Relaxed crystal structures

Zr4GaPbC2 (P-6m2), relaxed in r2SCAN:
{"group": "P-6m2", "cell": {"a": 3.372, "c": 14.469}, "sites": [["Ga", "1e", "2/3", "1/3", 0], ["Zr", "2h", "1/3", "2/3", 0.1553], ["C", "2g", 0, 0, 0.2419], ["Zr", "2i", "2/3", "1/3", 0.3271], ["Pb", "1d", "1/3", "2/3", 0.5]]}

Sc2Zr6Ga3C4Cl (P-6m2), relaxed in r2SCAN:
{"group": "P-6m2", "cell": {"a": 3.349, "c": 27.437}, "sites": [["Ga", "1e", "2/3", "1/3", 0], ["Zr", "2h", "1/3", "2/3", 0.0825], ["C", "2g", 0, 0, 0.1285], ["Zr", "2i", "2/3", "1/3", 0.1745], ["Ga", "2h", "1/3", "2/3", 0.257], ["Zr", "2i", "2/3", "1/3", 0.3391], ["C", "2g", 0, 0, 0.3858], ["Sc", "2h", "1/3", "2/3", 0.4273], ["Cl", "1f", "2/3", "1/3", 0.5]]}

Sc3Zr5Ga2C5Br (R3m), relaxed in r2SCAN:
{"group": "R3m", "cell": {"a": 3.368, "c": 78.264}, "sites": [["Br", "3a", 0, 0, 0], ["Sc", "3a", 0, 0, 0.3613], ["C", "3a", 0, 0, 0.7081], ["Zr", "3a", 0, 0, 0.0598], ["C", "3a", 0, 0, 0.4109], ["Zr", "3a", 0, 0, 0.7596], ["Ga", "3a", 0, 0, 0.1216], ["Zr", "3a", 0, 0, 0.8174], ["C", "3a", 0, 0, 0.4991], ["Sc", "3a", 0, 0, 0.1828], ["Ga", "3a", 0, 0, 0.878], ["Zr", "3a", 0, 0, 0.2404], ["C", "3a", 0, 0, 0.589], ["Zr", "3a", 0, 0, 0.9401], ["C", "3a", 0, 0, 0.2918], ["Sc", "3a", 0, 0, 0.6386]]}

Sc2Zr4GaC4Br (P63/mmc), relaxed in r2SCAN:
{"group": "P6_3/mmc", "cell": {"a": 3.379, "c": 38.016}, "sites": [["Br", "2a", 0, 0, 0], ["Sc", "4f", "1/3", "2/3", 0.0576], ["C", "4f", "2/3", "1/3", 0.0852], ["Zr", "4e", 0, 0, 0.123], ["C", "4f", "1/3", "2/3", 0.1596], ["Zr", "4f", "2/3", "1/3", 0.191], ["Ga", "2b", 0, 0, 0.25]]}

Sc2Hf6Ga3C4Br (P-6m2), relaxed in r2SCAN:
{"group": "P-6m2", "cell": {"a": 3.32, "c": 27.359}, "sites": [["Ga", "1e", "2/3", "1/3", 0], ["Hf", "2h", "1/3", "2/3", 0.081], ["C", "2g", 0, 0, 0.1263], ["Hf", "2i", "2/3", "1/3", 0.1716], ["Ga", "2h", "1/3", "2/3", 0.2528], ["Hf", "2i", "2/3", "1/3", 0.3338], ["C", "2g", 0, 0, 0.3789], ["Sc", "2h", "1/3", "2/3", 0.4216], ["Br", "1f", "2/3", "1/3", 0.5]]}

Sc2Zr10Ga4C7I (R-3m), relaxed in r2SCAN:
{"group": "R-3m", "cell": {"a": 3.374, "c": 121.524}, "sites": [["I", "3a", 0, 0, 0], ["Sc", "6c", 0, 0, 0.353], ["C", "6c", 0, 0, 0.6951], ["Zr", "6c", 0, 0, 0.0402], ["C", "6c", 0, 0, 0.385], ["Zr", "6c", 0, 0, 0.7281], ["Ga", "6c", 0, 0, 0.08], ["Zr", "6c", 0, 0, 0.7652], ["C", "6c", 0, 0, 0.4422], ["Zr", "6c", 0, 0, 0.1192], ["Ga", "6c", 0, 0, 0.8044], ["Zr", "6c", 0, 0, 0.1563], ["C", "3b", 0, 0, 0.5]]}

Sc2Zr10Ga4C7Br (R-3m), relaxed in r2SCAN:
{"group": "R-3m", "cell": {"a": 3.356, "c": 120.671}, "sites": [["Br", "3a", 0, 0, 0], ["Sc", "6c", 0, 0, 0.3515], ["C", "6c", 0, 0, 0.6936], ["Zr", "6c", 0, 0, 0.0389], ["C", "6c", 0, 0, 0.3838], ["Zr", "6c", 0, 0, 0.727], ["Ga", "6c", 0, 0, 0.0791], ["Zr", "6c", 0, 0, 0.7645], ["C", "6c", 0, 0, 0.4416], ["Zr", "6c", 0, 0, 0.1187], ["Ga", "6c", 0, 0, 0.8041], ["Zr", "6c", 0, 0, 0.1562], ["C", "3b", 0, 0, 0.5]]}

Sc2Zr10Ga4C7Br (R-3m), relaxed in PBEsol:
{"group": "R-3m", "cell": {"a": 3.322, "c": 119.945}, "sites": [["Br", "3a", 0, 0, 0], ["Sc", "6c", 0, 0, 0.3513], ["C", "6c", 0, 0, 0.6935], ["Zr", "6c", 0, 0, 0.0386], ["C", "6c", 0, 0, 0.3836], ["Zr", "6c", 0, 0, 0.7268], ["Ga", "6c", 0, 0, 0.079], ["Zr", "6c", 0, 0, 0.7644], ["C", "6c", 0, 0, 0.4415], ["Zr", "6c", 0, 0, 0.1186], ["Ga", "6c", 0, 0, 0.8041], ["Zr", "6c", 0, 0, 0.1562], ["C", "3b", 0, 0, 0.5]]}

Sc2Hf10Ga4C7Br (R-3m), relaxed in r2SCAN:
{"group": "R-3m", "cell": {"a": 3.31, "c": 119.087}, "sites": [["Br", "3a", 0, 0, 0], ["Sc", "6c", 0, 0, 0.3518], ["C", "6c", 0, 0, 0.6943], ["Hf", "6c", 0, 0, 0.0393], ["C", "6c", 0, 0, 0.3842], ["Hf", "6c", 0, 0, 0.7274], ["Ga", "6c", 0, 0, 0.0795], ["Hf", "6c", 0, 0, 0.7647], ["C", "6c", 0, 0, 0.4418], ["Hf", "6c", 0, 0, 0.1189], ["Ga", "6c", 0, 0, 0.8043], ["Hf", "6c", 0, 0, 0.1563], ["C", "3b", 0, 0, 0.5]]}

Ti16Ga7C8Br (P-6m2), relaxed in r2SCAN:
{"group": "P-6m2", "cell": {"a": 3.095, "c": 52.843}, "sites": [["Ga", "1e", "2/3", "1/3", 0], ["Ti", "2h", "1/3", "2/3", 0.0414], ["C", "2g", 0, 0, 0.0629], ["Ti", "2i", "2/3", "1/3", 0.0844], ["Ga", "2h", "1/3", "2/3", 0.1259], ["Ti", "2i", "2/3", "1/3", 0.1673], ["C", "2g", 0, 0, 0.1888], ["Ti", "2h", "1/3", "2/3", 0.2102], ["Ga", "2i", "2/3", "1/3", 0.2517], ["Ti", "2h", "1/3", "2/3", 0.2931], ["C", "2g", 0, 0, 0.3146], ["Ti", "2i", "2/3", "1/3", 0.3361], ["Ga", "2h", "1/3", "2/3", 0.3773], ["Ti", "2i", "2/3", "1/3", 0.4184], ["C", "2g", 0, 0, 0.4401], ["Ti", "2h", "1/3", "2/3", 0.4605], ["Br", "1f", "2/3", "1/3", 0.5]]}

Ti16Ga7C8Cl (P-6m2), relaxed in PBEsol:
{"group": "P-6m2", "cell": {"a": 3.057, "c": 52.344}, "sites": [["Ga", "1e", "2/3", "1/3", 0], ["Ti", "2h", "1/3", "2/3", 0.0418], ["C", "2g", 0, 0, 0.0634], ["Ti", "2i", "2/3", "1/3", 0.085], ["Ga", "2h", "1/3", "2/3", 0.1267], ["Ti", "2i", "2/3", "1/3", 0.1685], ["C", "2g", 0, 0, 0.1901], ["Ti", "2h", "1/3", "2/3", 0.2117], ["Ga", "2i", "2/3", "1/3", 0.2535], ["Ti", "2h", "1/3", "2/3", 0.2952], ["C", "2g", 0, 0, 0.3168], ["Ti", "2i", "2/3", "1/3", 0.3385], ["Ga", "2h", "1/3", "2/3", 0.3799], ["Ti", "2i", "2/3", "1/3", 0.4215], ["C", "2g", 0, 0, 0.443], ["Ti", "2h", "1/3", "2/3", 0.4644], ["Cl", "1f", "2/3", "1/3", 0.5]]}

Ti12Ga5C6Te (P-6m2), relaxed in PBEsol:
{"group": "P-6m2", "cell": {"a": 3.089, "c": 39.453}, "sites": [["Ga", "1e", "2/3", "1/3", 0], ["Ti", "2h", "1/3", "2/3", 0.0552], ["C", "2g", 0, 0, 0.0836], ["Ti", "2i", "2/3", "1/3", 0.1121], ["Ga", "2h", "1/3", "2/3", 0.1673], ["Ti", "2i", "2/3", "1/3", 0.2225], ["C", "2g", 0, 0, 0.2509], ["Ti", "2h", "1/3", "2/3", 0.2794], ["Ga", "2i", "2/3", "1/3", 0.3344], ["Ti", "2h", "1/3", "2/3", 0.3894], ["C", "2g", 0, 0, 0.4175], ["Ti", "2i", "2/3", "1/3", 0.4461], ["Te", "1d", "1/3", "2/3", 0.5]]}

Sc2Zr10Ga4C7Br (P63/mmc), relaxed in r2SCAN:
{"group": "P6_3/mmc", "cell": {"a": 3.356, "c": 80.376}, "sites": [["C", "2a", 0, 0, 0], ["Zr", "4f", "1/3", "2/3", 0.0157], ["Ga", "4f", "2/3", "1/3", 0.0438], ["Zr", "4f", "1/3", "2/3", 0.072], ["C", "4e", 0, 0, 0.0877], ["Zr", "4f", "2/3", "1/3", 0.1034], ["Ga", "4f", "1/3", "2/3", 0.1314], ["Zr", "4f", "2/3", "1/3", 0.1597], ["C", "4e", 0, 0, 0.1745], ["Zr", "4f", "1/3", "2/3", 0.1919], ["C", "4f", "2/3", "1/3", 0.2097], ["Sc", "4e", 0, 0, 0.223], ["Br", "2c", "1/3", "2/3", 0.25]]}

Sc2Zr10Ga4C7Br (R3m), relaxed in r2SCAN:
{"group": "R3m", "cell": {"a": 3.353, "c": 120.627}, "sites": [["Br", "3a", 0, 0, 0], ["Sc", "3a", 0, 0, 0.6847], ["C", "3a", 0, 0, 0.3602], ["Zr", "3a", 0, 0, 0.0388], ["C", "3a", 0, 0, 0.717], ["Zr", "3a", 0, 0, 0.3936], ["Ga", "3a", 0, 0, 0.079], ["Zr", "3a", 0, 0, 0.4311], ["C", "3a", 0, 0, 0.7742], ["Zr", "3a", 0, 0, 0.1193], ["C", "3a", 0, 0, 0.4643], ["Zr", "3a", 0, 0, 0.8074], ["Ga", "3a", 0, 0, 0.1594], ["Zr", "3a", 0, 0, 0.8444], ["Ga", "3a", 0, 0, 0.1961], ["Zr", "3a", 0, 0, 0.8813], ["C", "3a", 0, 0, 0.5585], ["Zr", "3a", 0, 0, 0.2356], ["Ga", "3a", 0, 0, 0.921], ["Zr", "3a", 0, 0, 0.2731], ["C", "3a", 0, 0, 0.6164], ["Zr", "3a", 0, 0, 0.9613], ["C", "3a", 0, 0, 0.3065], ["Sc", "3a", 0, 0, 0.6487]]}

Sc2Hf14Ga5C10Br (P-6m2), relaxed in r2SCAN:
{"group": "P-6m2", "cell": {"a": 3.306, "c": 51.887}, "sites": [["Ga", "1e", "2/3", "1/3", 0], ["Hf", "2h", "1/3", "2/3", 0.043], ["C", "2g", 0, 0, 0.0656], ["Hf", "2i", "2/3", "1/3", 0.0922], ["C", "2h", "1/3", "2/3", 0.1189], ["Hf", "2g", 0, 0, 0.1414], ["Ga", "2i", "2/3", "1/3", 0.1845], ["Hf", "2g", 0, 0, 0.2272], ["C", "2h", "1/3", "2/3", 0.2512], ["Hf", "2i", "2/3", "1/3", 0.2752], ["Ga", "2g", 0, 0, 0.3179], ["Hf", "2i", "2/3", "1/3", 0.3609], ["C", "2h", "1/3", "2/3", 0.3836], ["Hf", "2g", 0, 0, 0.4102], ["C", "2i", "2/3", "1/3", 0.4369], ["Sc", "2h", "1/3", "2/3", 0.458], ["Br", "1b", 0, 0, 0.5]]}

Sc2Hf14Ga5C10Br (P63/mmc), relaxed in r2SCAN:
{"group": "P6_3/mmc", "cell": {"a": 3.306, "c": 103.849}, "sites": [["Br", "2a", 0, 0, 0], ["Sc", "4f", "1/3", "2/3", 0.0212], ["C", "4f", "2/3", "1/3", 0.0317], ["Hf", "4e", 0, 0, 0.0451], ["C", "4f", "1/3", "2/3", 0.0583], ["Hf", "4f", "2/3", "1/3", 0.0697], ["Ga", "4e", 0, 0, 0.0912], ["Hf", "4f", "2/3", "1/3", 0.1125], ["C", "4f", "1/3", "2/3", 0.1245], ["Hf", "4e", 0, 0, 0.1365], ["Ga", "4f", "2/3", "1/3", 0.1578], ["Hf", "4e", 0, 0, 0.1794], ["C", "4f", "1/3", "2/3", 0.1906], ["Hf", "4f", "2/3", "1/3", 0.2039], ["C", "4e", 0, 0, 0.2172], ["Hf", "4f", "1/3", "2/3", 0.2285], ["Ga", "2d", "2/3", "1/3", 0.25]]}
